Relaxed structures from a DFT study of Ti(N(CH3)2)3(NH2)Cp adsorbed on N/Ti-terminated TiN(100)

They can include metastable forms and reference structures, such as a clean host or a free molecule. Learned potentials proposed many of the starting structures, and made any amorphous part.

A slab (C11H25N64Ti61), relaxed in rev-vdW-DF2 with the first 60 atoms held:
161
Lattice="12.3329 0 0 -5.8037 10.882 0 0 0 27.5" pbc="T T F"
N 0.01 0 6
Ti 7.627 0.363 6
N 2.912 0.726 6
Ti 10.529 1.088 6
N 5.814 1.451 6
Ti 1.098 1.814 6
N 8.716 2.176 6
Ti 4 2.539 6
N -0.715 2.902 6
Ti 6.902 3.265 6
N 2.186 3.627 6
Ti 9.804 3.99 6
N 5.088 4.353 6
Ti 0.373 4.715 6
N 7.99 5.078 6
Ti 3.275 5.441 6
N -1.441 5.804 6
Ti 6.177 6.167 6
N 1.461 6.529 6
Ti -3.255 6.892 6
N 4.363 7.255 6
Ti -0.353 7.617 6
N 7.265 7.98 6
Ti 2.549 8.343 6
N -2.166 8.706 6
Ti 5.451 9.068 6
N 0.736 9.431 6
Ti -3.98 9.794 6
N 3.637 10.156 6
Ti -1.078 10.519 6
Ti 0.01 0 8.115
N 7.627 0.363 8.115
Ti 2.912 0.726 8.115
N 10.529 1.088 8.115
Ti 5.814 1.451 8.115
N 1.098 1.814 8.115
Ti 8.716 2.176 8.115
N 4 2.539 8.115
Ti -0.715 2.902 8.115
N 6.902 3.265 8.115
Ti 2.186 3.627 8.115
N 9.804 3.99 8.115
Ti 5.088 4.353 8.115
N 0.373 4.715 8.115
Ti 7.99 5.078 8.115
N 3.275 5.441 8.115
Ti -1.441 5.804 8.115
N 6.177 6.167 8.115
Ti 1.461 6.529 8.115
N -3.255 6.892 8.115
Ti 4.363 7.255 8.115
N -0.353 7.617 8.115
Ti 7.265 7.98 8.115
N 2.549 8.343 8.115
Ti -2.166 8.706 8.115
N 5.451 9.068 8.115
Ti 0.736 9.431 8.115
N -3.98 9.794 8.115
Ti 3.637 10.156 8.115
N -1.078 10.519 8.115
Ti 7.645 0.352 10.221
N 2.906 0.725 10.249
Ti 10.537 1.056 10.233
N 5.816 1.451 10.245
Ti 1.087 1.797 10.236
N 8.719 2.175 10.24
Ti 3.995 2.544 10.222
N -0.715 2.893 10.242
Ti 6.893 3.268 10.219
N 2.186 3.629 10.248
Ti 9.814 3.988 10.221
N 5.086 4.359 10.248
Ti 0.377 4.713 10.225
N 7.987 5.079 10.241
Ti 3.286 5.463 10.235
N -1.438 5.802 10.244
Ti 6.157 6.189 10.239
N 1.468 6.534 10.243
Ti -3.257 6.893 10.22
Ti -0.346 7.611 10.221
N 7.26 7.982 10.227
Ti 2.584 8.349 10.235
N -2.168 8.708 10.241
N 0.74 9.429 10.241
Ti -4.005 9.797 10.236
N 3.64 10.155 10.243
Ti -1.083 10.526 10.219
N 4.366 7.261 10.277
Ti 5.44 9.07 10.256
N -5.797 10.875 10.275
Ti 2.914 0.726 12.242
Ti 5.809 1.456 12.235
Ti 8.707 2.179 12.222
Ti -0.715 2.905 12.241
Ti 2.187 3.625 12.236
Ti 5.09 4.36 12.244
Ti 7.999 5.065 12.226
Ti -1.438 5.803 12.237
Ti 1.457 6.526 12.241
Ti 7.272 7.962 12.239
Ti -2.154 8.706 12.227
Ti 0.73 9.438 12.223
N 10.522 1.1 12.345
N 2.532 8.344 12.349
N 7.612 0.373 12.372
N 1.103 1.816 12.384
N 3.999 2.541 12.395
N 6.903 3.265 12.392
N 9.803 3.988 12.395
N 0.375 4.714 12.396
N 3.272 5.437 12.372
N 6.184 6.156 12.379
N -3.24 6.886 12.365
Ti 4.357 7.281 12.424
N -0.352 7.62 12.395
N 5.467 9.06 12.379
N -3.962 9.798 12.366
Ti 3.648 10.153 12.37
N -1.078 10.52 12.392
Ti 6.527 10.875 12.382
H 7.476 8.8 14.19
H 7.554 6.975 14.433
N 3.666 10.125 14.51
H -0.141 2.192 14.611
H 2.321 6.26 14.617
H 9.33 0.223 14.775
H 10.553 1.524 14.788
N 4.156 7.336 14.814
H 2.773 9.687 14.76
H 4.273 5.209 14.857
H 2.117 8.014 14.856
C 7.643 7.977 14.909
N 12.146 0.09 14.958
H 1.715 1.046 15.012
H 5.843 6.041 15
C 2.736 7.154 15.141
C -0.753 1.434 15.154
H -3.621 8.061 15.205
C 4.79 6.094 15.29
H -4.031 10.184 15.35
C 1.179 0.206 15.502
Ti 5.133 9.257 15.796
N 6.75 8.126 16.023
H -0.727 1.759 16.213
H 2.579 6.949 16.22
H 4.72 5.978 16.392
H 1.178 0.43 16.59
H 7.454 6.225 16.63
H 9.086 0.632 16.946
C 7.217 7.219 17.061
H 2.349 8.996 17.09
C 3.824 10.652 17.329
C 3.336 9.327 17.396
H 8.156 7.593 17.521
C 5.153 10.654 17.804
H 11.619 0.63 17.873
H 6.482 7.057 17.854
C 4.365 8.506 17.925
H 4.298 7.434 18.092
C 5.483 9.337 18.19
H 6.44 9.035 18.599

A slab (C11H25N64Ti61, net moment 0.9 μB), relaxed in rev-vdW-DF2 with the first 60 atoms held:
161
Lattice="12.3329 0 0 -5.8037 10.882 0 0 0 27.5" pbc="T T F"
N 0.01 0 6
Ti 7.627 0.363 6
N 2.912 0.726 6
Ti 10.529 1.088 6
N 5.814 1.451 6
Ti 1.098 1.814 6
N 8.716 2.176 6
Ti 4 2.539 6
N -0.715 2.902 6
Ti 6.902 3.265 6
N 2.186 3.627 6
Ti 9.804 3.99 6
N 5.088 4.353 6
Ti 0.373 4.715 6
N 7.99 5.078 6
Ti 3.275 5.441 6
N -1.441 5.804 6
Ti 6.177 6.167 6
N 1.461 6.529 6
Ti -3.255 6.892 6
N 4.363 7.255 6
Ti -0.353 7.617 6
N 7.265 7.98 6
Ti 2.549 8.343 6
N -2.166 8.706 6
Ti 5.451 9.068 6
N 0.736 9.431 6
Ti -3.98 9.794 6
N 3.637 10.156 6
Ti -1.078 10.519 6
Ti 0.01 0 8.115
N 7.627 0.363 8.115
Ti 2.912 0.726 8.115
N 10.529 1.088 8.115
Ti 5.814 1.451 8.115
N 1.098 1.814 8.115
Ti 8.716 2.176 8.115
N 4 2.539 8.115
Ti -0.715 2.902 8.115
N 6.902 3.265 8.115
Ti 2.186 3.627 8.115
N 9.804 3.99 8.115
Ti 5.088 4.353 8.115
N 0.373 4.715 8.115
Ti 7.99 5.078 8.115
N 3.275 5.441 8.115
Ti -1.441 5.804 8.115
N 6.177 6.167 8.115
Ti 1.461 6.529 8.115
N -3.255 6.892 8.115
Ti 4.363 7.255 8.115
N -0.353 7.617 8.115
Ti 7.265 7.98 8.115
N 2.549 8.343 8.115
Ti -2.166 8.706 8.115
N 5.451 9.068 8.115
Ti 0.736 9.431 8.115
N -3.98 9.794 8.115
Ti 3.637 10.156 8.115
N -1.078 10.519 8.115
Ti 7.63 0.361 10.22
N 2.916 0.737 10.243
Ti 10.539 1.089 10.216
N 5.81 1.455 10.236
Ti 1.113 1.837 10.22
N 8.717 2.178 10.237
N -0.708 2.908 10.233
Ti 6.884 3.276 10.21
Ti 9.811 3.991 10.225
Ti 0.408 4.724 10.242
N 7.986 5.081 10.236
N -1.436 5.804 10.236
Ti 6.131 6.149 10.245
Ti -3.26 6.895 10.218
Ti -0.335 7.61 10.222
N 7.256 7.973 10.244
Ti 2.56 8.305 10.237
N -2.165 8.708 10.237
Ti 5.434 9.037 10.227
N 0.741 9.429 10.237
Ti -3.982 9.8 10.217
N 3.637 10.149 10.242
Ti -1.081 10.527 10.222
N -5.794 10.879 10.242
Ti 3.994 2.582 10.255
N 2.191 3.636 10.275
N 5.082 4.354 10.286
Ti 3.271 5.44 10.284
N 1.464 6.527 10.264
N 4.355 7.242 10.26
Ti 2.914 0.719 12.238
Ti 5.825 1.436 12.227
Ti 8.725 2.174 12.222
Ti -0.728 2.894 12.229
Ti 8.016 5.081 12.229
Ti -1.454 5.81 12.225
Ti 7.27 7.985 12.229
Ti -2.17 8.712 12.224
Ti 0.73 9.448 12.229
Ti 3.64 10.167 12.226
Ti -5.796 10.875 12.224
N 1.09 1.794 12.328
N 6.939 3.249 12.29
N 0.353 4.726 12.341
N -0.37 7.637 12.332
N 2.543 8.362 12.346
N 7.634 0.367 12.392
N 10.536 1.084 12.39
N 4.008 2.526 12.386
Ti 2.166 3.629 12.432
N 9.807 3.99 12.394
N 6.193 6.169 12.358
Ti 1.428 6.559 12.394
N -3.254 6.9 12.392
Ti 4.355 7.249 12.409
N 5.455 9.075 12.379
N -3.984 9.796 12.389
N -1.079 10.52 12.395
Ti 5.13 4.324 12.485
N 3.256 5.417 12.505
H -0.242 3.748 14.419
N 4.225 7.125 14.534
H 5.309 2.022 14.566
N 1.879 3.489 14.623
N 5.622 4.141 14.552
H 7.7 4.631 14.57
H 0.498 8.784 14.618
H 2.399 1.416 14.661
H -0.403 5.402 14.668
N 1.219 6.779 14.67
H -0.88 7.12 14.706
H 0.294 2.081 14.774
H 7.009 2.54 14.762
H 6.606 6.022 14.805
H 2.267 8.643 14.805
H 5.159 6.949 14.914
H 3.969 8.033 14.933
C 5.955 2.799 15.013
C 0.493 3.153 14.979
C 6.719 4.956 15.031
H 3.715 2.56 15.073
C -0.139 6.381 15.072
C 1.317 8.183 15.087
C 2.652 2.378 15.177
Ti 2.925 5.52 15.202
H 5.869 2.69 16.116
H 0.272 3.313 16.052
H 6.896 4.835 16.12
H 2.422 2.199 16.246
H -0.266 6.33 16.17
H 1.168 8.305 16.178
H 5.347 5.945 17.019
C 4.289 5.745 17.144
H 4.196 3.513 17.156
C 3.683 4.467 17.216
H 3.409 7.8 17.249
C 3.27 6.722 17.273
C 2.289 4.658 17.39
C 2.04 6.046 17.432
H 1.542 3.877 17.487
H 1.071 6.515 17.569

A slab (C11H25N64Ti61), relaxed in rev-vdW-DF2 with the first 60 atoms held:
161
Lattice="12.3329 0 0 -5.8037 10.882 0 0 0 27.5" pbc="T T F"
N 0.01 0 6
Ti 7.627 0.363 6
N 2.912 0.726 6
Ti 10.529 1.088 6
N 5.814 1.451 6
Ti 1.098 1.814 6
N 8.716 2.176 6
Ti 4 2.539 6
N -0.715 2.902 6
Ti 6.902 3.265 6
N 2.186 3.627 6
Ti 9.804 3.99 6
N 5.088 4.353 6
Ti 0.373 4.715 6
N 7.99 5.078 6
Ti 3.275 5.441 6
N -1.441 5.804 6
Ti 6.177 6.167 6
N 1.461 6.529 6
Ti -3.255 6.892 6
N 4.363 7.255 6
Ti -0.353 7.617 6
N 7.265 7.98 6
Ti 2.549 8.343 6
N -2.166 8.706 6
Ti 5.451 9.068 6
N 0.736 9.431 6
Ti -3.98 9.794 6
N 3.637 10.156 6
Ti -1.078 10.519 6
Ti 0.01 0 8.115
N 7.627 0.363 8.115
Ti 2.912 0.726 8.115
N 10.529 1.088 8.115
Ti 5.814 1.451 8.115
N 1.098 1.814 8.115
Ti 8.716 2.176 8.115
N 4 2.539 8.115
Ti -0.715 2.902 8.115
N 6.902 3.265 8.115
Ti 2.186 3.627 8.115
N 9.804 3.99 8.115
Ti 5.088 4.353 8.115
N 0.373 4.715 8.115
Ti 7.99 5.078 8.115
N 3.275 5.441 8.115
Ti -1.441 5.804 8.115
N 6.177 6.167 8.115
Ti 1.461 6.529 8.115
N -3.255 6.892 8.115
Ti 4.363 7.255 8.115
N -0.353 7.617 8.115
Ti 7.265 7.98 8.115
N 2.549 8.343 8.115
Ti -2.166 8.706 8.115
N 5.451 9.068 8.115
Ti 0.736 9.431 8.115
N -3.98 9.794 8.115
Ti 3.637 10.156 8.115
N -1.078 10.519 8.115
N 0.014 0.006 10.244
Ti 7.629 0.361 10.224
Ti 10.531 1.085 10.22
N 5.809 1.453 10.241
Ti 1.128 1.818 10.246
N 8.715 2.177 10.242
Ti 3.966 2.526 10.242
N -0.712 2.899 10.243
Ti 6.899 3.264 10.222
Ti 9.8 3.994 10.223
N 5.083 4.348 10.244
Ti 0.392 4.702 10.233
N 7.988 5.081 10.245
Ti 3.26 5.418 10.231
N -1.438 5.803 10.246
Ti 6.179 6.171 10.22
N 1.461 6.528 10.248
Ti -3.257 6.896 10.224
N 4.362 7.247 10.248
Ti -0.354 7.617 10.225
N 7.268 7.99 10.247
Ti 2.555 8.341 10.22
N -2.167 8.708 10.245
Ti 5.453 9.071 10.221
N 0.733 9.432 10.243
Ti -3.969 9.82 10.243
N 3.639 10.155 10.244
Ti -1.099 10.533 10.225
N 2.912 0.726 10.272
N 2.185 3.624 10.259
Ti 5.827 1.448 12.239
Ti 8.71 2.178 12.233
Ti -0.727 2.906 12.233
Ti 5.095 4.362 12.227
Ti 7.992 5.078 12.24
Ti -1.443 5.808 12.237
Ti 1.462 6.529 12.24
Ti 4.363 7.261 12.238
Ti 7.262 7.975 12.239
Ti -2.166 8.705 12.245
Ti 0.743 9.425 12.231
Ti 3.635 10.157 12.241
N -1.065 10.511 12.333
Ti 6.53 10.876 12.251
N 7.629 0.361 12.394
Ti 2.929 0.735 12.436
N 10.521 1.091 12.35
N 1.079 1.805 12.379
N 4.018 2.545 12.354
N 6.903 3.268 12.392
Ti 2.166 3.608 12.396
N 9.802 3.99 12.394
N 0.363 4.721 12.386
N 3.282 5.452 12.378
N 6.176 6.168 12.389
N -3.256 6.892 12.394
N -0.351 7.618 12.394
N 2.55 8.341 12.39
N 5.448 9.065 12.382
N -3.984 9.787 12.379
H 0.716 0.116 14.47
H 5.385 0.638 14.532
N 2.321 3.51 14.616
H 3.347 3.535 14.649
N 3.245 0.696 14.687
H 10.645 1.429 14.697
H -1.731 9.606 14.653
H 4.699 2.271 14.809
H -0.288 3.823 14.761
H -3.502 9.676 14.924
H 2.022 4.424 14.975
C 4.573 1.207 15.053
C -2.554 10.182 15.144
C 0.181 0.387 15.389
C 11.183 0.922 15.494
C -0.485 4.009 15.829
Ti 1.721 2.009 15.963
H -1.546 3.758 16.03
H -0.366 5.103 15.994
H 4.778 1.082 16.133
H -2.351 10.102 16.232
N 0.413 3.248 16.672
C -5.31 10.695 16.672
C 10.725 0.718 16.792
H -4.451 10.073 16.9
H 3.384 3.901 16.996
H 9.773 1.063 17.192
C 11.742 0.053 17.524
N 2.807 1.93 17.53
H 4.664 2.939 17.789
C 3.575 3.145 17.771
C 0.118 3.489 18.07
H -0.905 3.139 18.316
H 0.16 4.571 18.31
H 2.414 0.07 18.441
C 3.017 0.971 18.593
H 5.888 10.657 18.577
H 4.083 0.675 18.663
H 0.822 2.951 18.715
H 3.304 3.595 18.746
H 2.739 1.406 19.575
